Relaxed structures from a DFT study of HCOO adsorbed on Rh(111) precovered with 4.0 CH3C per nm²

They can include metastable forms and reference structures, such as a clean host or a free molecule. Learned potentials proposed many of the starting structures, and made any amorphous part.

A slab (C9H13O2Rh64), relaxed in rev-vdW-DF2 with the first 32 atoms held:
88
Lattice="10.7803 0 0 -5.3901 9.336 0 0 0 22.5" pbc="T T F"
Rh 0 1.556 6
Rh 2.695 1.556 6
Rh 5.39 1.556 6
Rh 8.085 1.556 6
Rh -1.347 3.89 6
Rh 1.347 3.89 6
Rh 4.043 3.89 6
Rh 6.738 3.89 6
Rh -2.695 6.224 6
Rh 0 6.224 6
Rh 2.695 6.224 6
Rh 5.39 6.224 6
Rh -4.043 8.558 6
Rh -1.348 8.558 6
Rh 1.348 8.558 6
Rh 4.043 8.558 6
Rh 1.347 0.778 8.2
Rh 4.043 0.778 8.2
Rh 6.738 0.778 8.2
Rh 9.433 0.778 8.2
Rh 0 3.112 8.2
Rh 2.695 3.112 8.2
Rh 5.39 3.112 8.2
Rh 8.085 3.112 8.2
Rh -1.347 5.446 8.2
Rh 1.347 5.446 8.2
Rh 4.043 5.446 8.2
Rh 6.738 5.446 8.2
Rh -2.695 7.78 8.2
Rh 0 7.78 8.2
Rh 2.695 7.78 8.2
Rh 5.39 7.78 8.2
Rh 4.049 2.321 10.348
Rh 8.082 4.669 10.342
Rh 1.34 7.009 10.343
Rh -0.002 0.027 10.398
Rh 2.687 0.001 10.355
Rh 5.387 0.015 10.37
Rh 8.085 0 10.353
Rh 1.343 2.332 10.386
Rh 6.736 2.33 10.355
Rh 9.429 2.325 10.374
Rh 0.003 4.674 10.374
Rh 2.685 4.666 10.395
Rh 5.385 4.682 10.37
Rh -4.031 7.001 10.354
Rh -1.352 6.997 10.363
Rh 4.037 7.002 10.364
Rh 5.374 1.618 12.52
Rh 0.035 6.264 12.53
Rh -0.011 1.591 12.601
Rh 2.706 1.585 12.595
Rh 8.053 1.562 12.602
Rh -1.351 3.893 12.576
Rh 1.306 3.886 12.613
Rh 4.055 3.89 12.637
Rh 6.726 3.864 12.627
Rh -2.711 6.231 12.604
Rh 2.681 6.204 12.628
Rh 5.356 6.248 12.638
Rh -4.081 8.523 12.61
Rh -1.325 8.531 12.606
Rh 1.315 8.539 12.61
Rh 4.044 8.566 12.615
C 8.063 0.003 13.817
C -2.689 4.659 13.811
C -2.687 9.331 13.789
C 4.016 5.45 13.877
O -0.002 1.817 14.723
O 1.166 3.773 14.733
C 8.049 0.027 15.307
C 0.568 2.801 15.277
C -2.639 4.653 15.303
C -2.676 9.306 15.283
C 3.997 5.439 15.365
H -2.396 8.303 15.646
H 1.717 0.22 15.68
H 8.976 0.492 15.684
H 7.184 0.607 15.673
H 3.445 0.699 15.675
H 8.127 3.618 15.687
H 3.041 5.023 15.726
H -1.716 5.146 15.658
H 7.277 5.194 15.723
H 2.58 8.339 15.709
H 4.819 4.816 15.758
H 4.117 6.461 15.763
H 0.537 2.816 16.387

A slab (C9H13O2Rh64), relaxed in rev-vdW-DF2 with the first 32 atoms held:
88
Lattice="10.7803 0 0 -5.3901 9.336 0 0 0 22.5" pbc="T T F"
Rh 0 1.556 6
Rh 2.695 1.556 6
Rh 5.39 1.556 6
Rh 8.085 1.556 6
Rh -1.347 3.89 6
Rh 1.347 3.89 6
Rh 4.043 3.89 6
Rh 6.738 3.89 6
Rh -2.695 6.224 6
Rh 0 6.224 6
Rh 2.695 6.224 6
Rh 5.39 6.224 6
Rh -4.043 8.558 6
Rh -1.348 8.558 6
Rh 1.348 8.558 6
Rh 4.043 8.558 6
Rh 1.347 0.778 8.2
Rh 4.043 0.778 8.2
Rh 6.738 0.778 8.2
Rh 9.433 0.778 8.2
Rh 0 3.112 8.2
Rh 2.695 3.112 8.2
Rh 5.39 3.112 8.2
Rh 8.085 3.112 8.2
Rh -1.347 5.446 8.2
Rh 1.347 5.446 8.2
Rh 4.043 5.446 8.2
Rh 6.738 5.446 8.2
Rh -2.695 7.78 8.2
Rh 0 7.78 8.2
Rh 2.695 7.78 8.2
Rh 5.39 7.78 8.2
Rh 2.693 4.676 10.35
Rh 5.383 4.671 10.346
Rh -0.004 0.007 10.379
Rh 2.696 0.005 10.356
Rh 5.389 0.012 10.376
Rh 8.077 0.003 10.351
Rh -1.335 2.336 10.376
Rh 1.352 2.327 10.352
Rh 4.039 2.328 10.366
Rh 6.731 2.331 10.356
Rh -0.006 4.677 10.377
Rh 8.081 4.67 10.387
Rh -4.039 7.001 10.398
Rh -1.365 7 10.371
Rh 1.348 6.998 10.355
Rh 4.047 7 10.377
Rh -0.005 1.621 12.517
Rh 5.386 1.597 12.528
Rh 6.697 3.901 12.518
Rh -0.007 6.283 12.513
Rh 2.687 1.549 12.615
Rh 8.075 1.579 12.601
Rh -1.355 3.875 12.608
Rh 1.322 3.863 12.599
Rh 4.069 3.879 12.607
Rh -2.659 6.176 12.618
Rh 2.665 6.213 12.617
Rh 5.408 6.255 12.634
Rh -1.333 8.547 12.606
Rh 1.34 8.55 12.628
Rh -4.063 8.562 12.703
Rh 4.043 8.561 12.72
C 2.682 4.635 13.806
C 2.765 0.029 13.866
C 8.016 0.068 13.873
C 5.383 7.733 13.953
O -1.426 4.022 14.724
O -2.551 6.004 14.734
C 2.9 0.09 15.348
C 2.642 4.596 15.299
C -1.985 5.01 15.277
C 7.902 0.193 15.354
C 5.388 7.601 15.432
H 3.819 0.634 15.625
H 6.972 0.721 15.622
H 2.543 3.556 15.653
H 3.568 5.017 15.725
H 1.781 5.175 15.676
H 2.038 0.614 15.797
H 8.753 0.767 15.761
H 6.274 7.032 15.758
H 4.483 7.074 15.777
H -2.437 8.408 15.769
H 2.496 8.534 15.832
H 5.409 8.593 15.915
H -1.978 5.009 16.387

A slab (C9H13O2Rh64), relaxed in rev-vdW-DF2 with the first 32 atoms held:
88
Lattice="10.7803 0 0 -5.3901 9.336 0 0 0 22.5" pbc="T T F"
Rh 0 1.556 6
Rh 2.695 1.556 6
Rh 5.39 1.556 6
Rh 8.085 1.556 6
Rh -1.347 3.89 6
Rh 1.347 3.89 6
Rh 4.043 3.89 6
Rh 6.738 3.89 6
Rh -2.695 6.224 6
Rh 0 6.224 6
Rh 2.695 6.224 6
Rh 5.39 6.224 6
Rh -4.043 8.558 6
Rh -1.348 8.558 6
Rh 1.348 8.558 6
Rh 4.043 8.558 6
Rh 1.347 0.778 8.2
Rh 4.043 0.778 8.2
Rh 6.738 0.778 8.2
Rh 9.433 0.778 8.2
Rh 0 3.112 8.2
Rh 2.695 3.112 8.2
Rh 5.39 3.112 8.2
Rh 8.085 3.112 8.2
Rh -1.347 5.446 8.2
Rh 1.347 5.446 8.2
Rh 4.043 5.446 8.2
Rh 6.738 5.446 8.2
Rh -2.695 7.78 8.2
Rh 0 7.78 8.2
Rh 2.695 7.78 8.2
Rh 5.39 7.78 8.2
Rh -2.696 4.672 10.343
Rh -0.004 0.017 10.413
Rh 2.692 0.002 10.353
Rh 5.388 0.012 10.373
Rh 8.076 0.007 10.351
Rh 1.336 2.326 10.383
Rh 4.046 2.327 10.361
Rh 6.742 2.331 10.362
Rh 9.436 2.321 10.369
Rh -0.005 4.674 10.373
Rh 2.68 4.663 10.388
Rh 5.389 4.671 10.35
Rh -1.356 6.996 10.356
Rh 1.351 7.003 10.357
Rh 4.045 7.008 10.368
Rh 6.733 7.001 10.379
Rh 5.378 1.605 12.523
Rh 4.054 3.914 12.528
Rh 2.657 6.191 12.523
Rh 0.016 6.275 12.527
Rh -0.014 1.635 12.605
Rh 2.708 1.567 12.597
Rh 8.064 1.552 12.599
Rh -1.357 3.884 12.575
Rh 1.355 3.901 12.605
Rh 6.689 3.885 12.613
Rh -2.676 6.213 12.618
Rh 5.348 6.255 12.644
Rh -1.343 8.533 12.614
Rh 1.324 8.548 12.621
Rh -4.056 8.546 12.698
Rh 4.035 8.556 12.709
C 8.077 4.638 13.81
C 2.763 0.042 13.857
C 8.003 0.042 13.872
C 5.374 7.739 13.951
O 0.022 1.848 14.732
O 1.204 3.798 14.718
C 2.912 0.101 15.34
C 0.602 2.837 15.272
C 8.122 4.591 15.301
C 7.885 0.155 15.352
C 5.371 7.636 15.433
H 6.973 0.715 15.62
H 3.759 0.752 15.614
H 8.215 3.547 15.65
H 7.199 5.014 15.734
H -1.794 5.165 15.68
H -2.287 8.431 15.75
H 1.997 0.499 15.809
H 8.761 0.688 15.761
H 4.507 7.044 15.78
H 6.292 7.146 15.791
H 2.436 8.493 15.818
H 5.315 8.64 15.888
H 0.576 2.864 16.382

A slab (C9H13O2Rh64), relaxed in rev-vdW-DF2 with the first 32 atoms held:
88
Lattice="10.7803 0 0 -5.3901 9.336 0 0 0 22.5" pbc="T T F"
Rh 0 1.556 6
Rh 2.695 1.556 6
Rh 5.39 1.556 6
Rh 8.085 1.556 6
Rh -1.347 3.89 6
Rh 1.347 3.89 6
Rh 4.043 3.89 6
Rh 6.738 3.89 6
Rh -2.695 6.224 6
Rh 0 6.224 6
Rh 2.695 6.224 6
Rh 5.39 6.224 6
Rh -4.043 8.558 6
Rh -1.348 8.558 6
Rh 1.348 8.558 6
Rh 4.043 8.558 6
Rh 1.347 0.778 8.2
Rh 4.043 0.778 8.2
Rh 6.738 0.778 8.2
Rh 9.433 0.778 8.2
Rh 0 3.112 8.2
Rh 2.695 3.112 8.2
Rh 5.39 3.112 8.2
Rh 8.085 3.112 8.2
Rh -1.347 5.446 8.2
Rh 1.347 5.446 8.2
Rh 4.043 5.446 8.2
Rh 6.738 5.446 8.2
Rh -2.695 7.78 8.2
Rh 0 7.78 8.2
Rh 2.695 7.78 8.2
Rh 5.39 7.78 8.2
Rh -2.688 4.665 10.348
Rh 0.006 0.009 10.386
Rh -1.331 2.334 10.359
Rh 1.352 2.341 10.4
Rh 4.032 2.338 10.351
Rh 6.731 2.334 10.369
Rh 0.005 4.669 10.37
Rh 2.685 4.658 10.398
Rh 5.38 4.662 10.355
Rh -4.052 7.025 10.365
Rh -1.348 7.01 10.353
Rh 1.348 7.012 10.359
Rh 4.032 7.004 10.352
Rh -2.691 9.334 10.358
Rh 0.006 9.33 10.379
Rh 2.687 9.332 10.364
Rh -1.404 3.869 12.497
Rh 6.745 3.961 12.529
Rh -4.049 8.598 12.518
Rh -0.03 1.547 12.605
Rh 2.695 1.535 12.617
Rh 8.063 1.576 12.617
Rh 1.29 3.924 12.616
Rh 4.046 3.882 12.609
Rh -2.734 6.207 12.613
Rh 0.009 6.228 12.602
Rh 2.656 6.215 12.608
Rh 5.397 6.199 12.615
Rh -1.387 8.55 12.62
Rh 1.336 8.6 12.639
Rh 4.055 8.571 12.614
Rh 5.396 1.553 12.709
C -1.367 6.984 13.817
C 4.035 6.998 13.811
C 6.803 0.778 13.915
C 3.991 2.364 13.876
O -0.025 1.746 14.719
O 0.997 3.789 14.723
C 0.45 2.783 15.264
C -1.351 6.962 15.309
C 4.03 6.983 15.304
C 6.961 0.77 15.395
C 3.932 2.45 15.362
H 7.926 0.317 15.673
H 3.11 3.111 15.677
H -1.323 5.924 15.679
H 4.197 5.959 15.678
H 3.06 7.335 15.692
H -2.252 7.455 15.714
H -0.458 7.486 15.693
H 4.827 7.636 15.699
H 3.774 1.451 15.805
H 6.948 1.8 15.79
H 4.876 2.86 15.758
H 6.149 0.203 15.882
H 0.378 2.816 16.372
